Relaxed crystal structures

LaSc3Si3 (P63/mmc), relaxed in r2SCAN:
{"group": "P6_3/mmc", "cell": {"a": 4.551, "c": 17.015}, "sites": [["La", "2a", 0, 0, 0], ["Sc", "2b", 0, 0, 0.25], ["Sc", "4f", "1/3", "2/3", 0.6578], ["Si", "2c", "1/3", "2/3", 0.25], ["Si", "4f", "1/3", "2/3", 0.1011]]}

LaSc3Si3 (Pnma), relaxed in r2SCAN:
{"group": "Pnma", "cell": {"a": 7.205, "b": 22.245, "c": 7.378}, "sites": [["La", "8d", 0.0102, 0.0647, 0.1694], ["Sc", "8d", 0.6697, 0.0832, 0.8247], ["Sc", "8d", 0.3377, 0.164, -0.0004], ["Sc", "4c", 0.0141, 0.25, 0.1758], ["Sc", "4c", 0.6622, 0.25, 0.825], ["Si", "8d", 0.3513, 0.0253, -0.0401], ["Si", "8d", 0.2146, 0.1649, 0.3827], ["Si", "8d", 0.9619, 0.1653, 0.8759]]}

LaSc3Si3 (R3c), relaxed in r2SCAN:
{"group": "R3c", "cell": {"a": 11.86, "c": 7.562}, "sites": [["La", "6a", 0, 0, 0.14], ["Sc", "18b", 0.2146, -0.0738, 0.3009], ["Si", "18b", -0.1776, 0.0483, 0.4261]]}

LaSc3Si3 (Cmcm), relaxed in r2SCAN:
{"group": "Cmcm", "cell": {"a": 4.19, "b": 10.676, "c": 13.457}, "sites": [["La", "4c", 0, 0.023, 0.25], ["Sc", "8f", 0, 0.291, 0.1029], ["Sc", "4a", 0, 0, 0], ["Si", "8f", 0, 0.6107, 0.0964], ["Si", "4c", 0, 0.7438, 0.25]]}

LaSc3Si3 (P21/c), relaxed in r2SCAN:
{"group": "P2_1/c", "cell": {"a": 11.364, "b": 7.379, "c": 7.206, "beta": 101.9}, "sites": [["La", "4e", 0.1295, 0.1692, 0.552], ["Sc", "4e", 0.1663, 0.8247, 0.2234], ["Sc", "4e", 0.328, -0.0009, 0.9443], ["Sc", "4e", 0.4989, 0.1752, 0.6752], ["Si", "4e", 0.0503, 0.9599, 0.8673], ["Si", "4e", 0.3298, 0.3834, 0.8209], ["Si", "4e", 0.3307, 0.8751, 0.5688]]}

LaSc3Si3 (P21/c), relaxed in r2SCAN:
{"group": "P2_1/c", "cell": {"a": 22.739, "b": 7.376, "c": 7.204, "beta": 101.82}, "sites": [["La", "4e", 0.2295, 0.1695, 0.4979], ["La", "4e", 0.1009, 0.8322, 0.394], ["Sc", "2a", 0, 0, 0], ["Sc", "2b", 0.5, 0, 0], ["Sc", "4e", 0.0814, 0.1758, 0.7212], ["Sc", "4e", 0.2479, 0.8244, 0.1683], ["Sc", "4e", 0.3293, -0.0006, 0.8894], ["Sc", "4e", 0.4149, 0.1757, 0.6206], ["Sc", "4e", 0.4155, 0.8243, 0.2697], ["Si", "4e", 0.0006, 0.6231, 0.1274], ["Si", "4e", 0.1393, 0.0403, 0.0762], ["Si", "4e", 0.1897, 0.9602, 0.8122], ["Si", "4e", 0.3295, 0.3838, 0.767], ["Si", "4e", 0.3299, 0.876, 0.513], ["Si", "4e", 0.4999, 0.3802, 0.8793]]}

Sc5Si3 (I4/mcm), relaxed in r2SCAN:
{"group": "I4/mcm", "cell": {"a": 7.074, "c": 12.521}, "sites": [["Sc", "4c", 0, 0, 0], ["Sc", "16l", 0.167, 0.667, 0.146], ["Si", "4a", 0, 0, 0.25], ["Si", "8h", 0.3718, 0.8718, 0]]}

LaSc3Si3 (Cc), relaxed in r2SCAN:
{"group": "Cc", "cell": {"a": 55.299, "b": 7.434, "c": 7.22, "beta": 92.93}, "sites": [["La", "4a", 0.0868, 0.5798, 0.683], ["La", "4a", 0.168, 0.5801, 0.7146], ["La", "4a", 0.2196, 0.9195, 0.7558], ["La", "4a", 0.3, 0.9197, 0.787], ["La", "4a", 0.3516, 0.5815, 0.7868], ["Sc", "4a", 0.9692, 0.9176, 0.6653], ["Sc", "4a", 0.9698, 0.5885, 0.3371], ["Sc", "4a", 0.0009, 0.7533, 0.0115], ["Sc", "4a", 0.0367, 0.9322, 0.6973], ["Sc", "4a", 0.0317, 0.5784, 0.3559], ["Sc", "4a", 0.0953, 0.927, 0.0275], ["Sc", "4a", 0.1279, 0.7516, 0.3711], ["Sc", "4a", 0.1606, 0.9241, 0.0523], ["Sc", "4a", 0.2269, 0.5757, 0.4182], ["Sc", "4a", 0.2597, 0.748, 0.1001], ["Sc", "4a", 0.2926, 0.5756, 0.4437], ["Sc", "4a", 0.3593, 0.9233, 0.1273], ["Sc", "4a", 0.3919, 0.7513, 0.4716], ["Sc", "4a", 0.424, 0.9131, 0.1485], ["Sc", "4a", 0.4235, 0.5863, 0.8209], ["Si", "4a", 0.0021, 0.118, 0.8859], ["Si", "4a", 0.0013, 0.3687, 0.1451], ["Si", "4a", 0.0521, 0.7314, 0.0299], ["Si", "4a", 0.0721, 0.7992, 0.3377], ["Si", "4a", 0.1278, 0.1224, 0.2446], ["Si", "4a", 0.1276, 0.3679, 0.4981], ["Si", "4a", 0.1835, 0.7897, 0.3801], ["Si", "4a", 0.204, 0.711, 0.0902], ["Si", "4a", 0.2598, 0.1342, 0.9716], ["Si", "4a", 0.2598, 0.3796, 0.2261], ["Si", "4a", 0.3156, 0.7105, 0.1338], ["Si", "4a", 0.336, 0.7896, 0.4387], ["Si", "4a", 0.3918, 0.1185, 0.3413], ["Si", "4a", 0.3915, 0.3752, 0.605], ["Si", "4a", 0.4466, 0.7513, 0.4941]]}

LaSc3Si3 (Immm), relaxed in r2SCAN:
{"group": "Immm", "cell": {"a": 4.141, "b": 3.882, "c": 37.489}, "sites": [["La", "4i", 0, 0, 0.4184], ["Sc", "2b", 0, 0.5, 0.5], ["Sc", "2d", 0.5, 0, 0.5], ["Sc", "4i", 0, 0, 0.1494], ["Sc", "4j", 0.5, 0, 0.2798], ["Si", "4i", 0, 0, 0.0522], ["Si", "4i", 0, 0, 0.3362], ["Si", "4j", 0.5, 0, 0.206]]}

LaSc3Si3 (P-1), relaxed in r2SCAN:
{"group": "P-1", "cell": {"a": 7.241, "b": 7.428, "c": 28.064, "alpha": 82.33, "beta": 97.32, "gamma": 90.35}, "sites": [["La", "2i", 0.5272, 0.1577, 0.0465], ["La", "2i", 0.2551, 0.7275, 0.2063], ["La", "2i", 0.7546, 0.564, 0.2072], ["La", "2i", 0.326, 0.0132, 0.3102], ["La", "2i", 0.8252, 0.1771, 0.3097], ["Sc", "2i", 0.0186, 0.298, 0.0508], ["Sc", "2i", 0.1849, 0.79, 0.065], ["Sc", "2i", 0.6896, 0.6363, 0.0614], ["Sc", "2i", 0.8864, 0.9377, 0.1255], ["Sc", "2i", 0.3815, 0.4342, 0.1253], ["Sc", "2i", 0.5885, 0.0802, 0.1905], ["Sc", "2i", 0.0876, 0.2277, 0.1923], ["Sc", "2i", -0.0042, 0.6645, 0.3254], ["Sc", "2i", 0.4955, 0.5105, 0.3251], ["Sc", "2i", 0.6962, 0.8034, 0.3906], ["Sc", "2i", 0.1959, 0.3059, 0.3906], ["Sc", "2i", 0.3902, 0.9379, 0.454], ["Sc", "2i", 0.8891, 0.1087, 0.4544], ["Sc", "2i", 0.0624, 0.6112, 0.4541], ["Sc", "2i", 0.5634, 0.434, 0.4545], ["Si", "2i", 0.8595, 0.9563, 0.0192], ["Si", "2i", 0.3031, 0.5233, 0.0218], ["Si", "2i", 0.7671, 0.3123, 0.125], ["Si", "2i", 0.2549, 0.0677, 0.125], ["Si", "2i", 0.0124, 0.55, 0.1276], ["Si", "2i", 0.5183, 0.8148, 0.1265], ["Si", "2i", 0.9284, 0.9204, 0.238], ["Si", "2i", 0.4287, 0.3398, 0.2377], ["Si", "2i", 0.6522, 0.8218, 0.2784], ["Si", "2i", 0.1528, 0.3998, 0.2788], ["Si", "2i", 0.5628, 0.1802, 0.3897], ["Si", "2i", 0.0616, 0.9322, 0.3898], ["Si", "2i", 0.8258, 0.4359, 0.3903], ["Si", "2i", 0.3275, 0.6723, 0.3905], ["Si", "2i", 0.75, 0.75, 0.5]]}
